Relaxed surfaces of Se16LuS4LiMg18 (P3m1)

Miller indices refer to the conventional cell with roughly a = 3.8 Å, c = 62.8 Å. A slab's termination, or an adsorbate's site, needn't be the most stable one. Unless it was free, the lattice is the bulk crystal's, which may come from another functional.

A (0001) slab (1 Li, 1 Lu, 18 Mg, 4 S and 16 Se atoms), relaxed in r2SCAN+rVV10 with the first 33 atoms held:
40
Lattice="3.8418 0 0 -1.9209 3.3271 0 0 0 75.4836" pbc="T T F"
Mg 0 0 12.814
S 1.921 1.109 14.341
Mg 0 2.218 15.743
Se 0 0 17.379
Mg 1.921 1.109 18.901
Se 0 2.218 20.535
Mg 0 0 22.059
Se 1.921 1.109 23.693
Mg 0 2.218 25.217
Se 0 0 26.851
Mg 1.921 1.109 28.374
Se 0 2.218 30.008
Mg 0 0 31.532
Se 1.921 1.109 33.166
Mg 0 2.218 34.69
Se 0 0 36.324
Mg 1.921 1.109 37.848
Se 0 2.218 39.482
Mg 0 0 41.005
Se 1.921 1.109 42.639
Mg 0 2.218 44.163
Se 0 0 45.797
Mg 1.921 1.109 47.321
Se 0 2.218 48.955
Mg 0 0 50.478
Se 1.921 1.109 52.113
Mg 0 2.218 53.636
Se 0 0 55.27
Mg 1.921 1.109 56.794
Se 0 2.218 58.428
Mg 0 0 59.951
Se 1.921 1.109 61.586
Mg 0 2.218 63.111
Li 0 2.218 7.646
S 0 0 8.432
Mg 1.921 1.109 9.886
S 0 2.218 11.378
Se 0 0 64.694
Lu 1.921 1.109 66.601
S 0 2.218 67.851
